Relaxed surfaces of Cu2InGaO4 (P-3m1)

Miller indices refer to the conventional cell with roughly a = 3.1 Å, c = 11.6 Å. A slab's termination, or an adsorbate's site, needn't be the most stable one. Unless it was free, the lattice is the bulk crystal's, which may come from another functional.

A (10-10) slab (8 Cu, 4 Ga, 4 In and 16 O atoms), relaxed in r2SCAN:
32
Lattice="3.1324 0 0 0 11.5482 0 0 0 24.2868" pbc="T T F"
O 0 10.371 6.929
Cu 0 8.561 7.287
O 0 6.722 7.486
In 1.566 11.348 7.851
Ga 1.566 6.013 8.338
O 0 1.099 8.702
Cu 0 2.937 8.999
O 0 4.79 9.112
O 1.566 10.468 9.823
Cu 1.566 8.634 10.005
O 1.566 6.782 10.085
In 0 0.082 10.701
Ga 0 5.727 10.865
O 1.566 1.118 11.713
O 1.566 4.789 11.719
Cu 1.566 2.948 11.753
Cu 0 8.6 12.533
O 0 6.759 12.568
O 0 10.431 12.573
Ga 1.566 5.821 13.422
In 1.566 11.466 13.586
O 0 4.766 14.202
Cu 0 2.915 14.282
O 0 1.08 14.464
O 1.566 6.758 15.175
Cu 1.566 8.611 15.288
O 1.566 10.449 15.584
Ga 0 5.535 15.949
In 0 0.201 16.436
O 1.566 4.826 16.801
Cu 1.566 2.987 16.999
O 1.566 1.177 17.358

A (11-20) slab (14 Cu, 7 Ga, 7 In and 28 O atoms), relaxed in r2SCAN:
56
Lattice="5.4255 0 0 0 11.5482 0 0 0 23.7373" pbc="T T F"
O 1.654 1.168 6.939
O 3.772 10.38 6.939
In 0 0 6.984
Cu 1.507 2.98 7.321
Cu 3.918 8.568 7.321
O 1.566 4.84 7.411
O 3.859 6.708 7.411
Ga 0 5.774 7.684
In 2.713 0 8.471
O 4.509 1.113 8.578
O 0.916 10.435 8.578
Ga 2.713 5.774 8.8
Cu 4.525 2.917 8.855
Cu 0.901 8.631 8.855
O 4.463 4.743 8.978
O 0.962 6.805 8.978
In 0 0 10.225
O 1.835 1.099 10.2
O 3.59 10.449 10.2
Cu 1.81 2.942 10.275
Cu 3.616 8.606 10.275
O 1.805 4.795 10.371
Ga 0 5.774 10.44
O 3.62 6.753 10.371
In 2.713 0 11.869
O 4.547 1.105 11.869
Cu 4.538 2.936 11.869
O 4.524 4.783 11.869
Ga 2.713 5.774 11.869
O 0.901 6.766 11.869
Cu 0.888 8.612 11.869
O 0.878 10.443 11.869
Ga 0 5.774 13.297
O 1.805 4.795 13.366
O 3.62 6.753 13.366
In 0 0 13.512
O 1.835 1.099 13.537
Cu 1.81 2.942 13.462
Cu 3.616 8.606 13.462
O 3.59 10.449 13.537
O 4.463 4.743 14.759
O 0.962 6.805 14.759
Cu 4.525 2.917 14.883
Ga 2.713 5.774 14.937
Cu 0.901 8.631 14.883
O 4.509 1.113 15.159
O 0.916 10.435 15.159
In 2.713 0 15.267
Ga 0 5.774 16.053
O 1.566 4.84 16.326
O 3.859 6.708 16.326
Cu 1.507 2.98 16.416
Cu 3.918 8.568 16.416
In 0 0 16.754
O 1.654 1.168 16.799
O 3.772 10.38 16.799
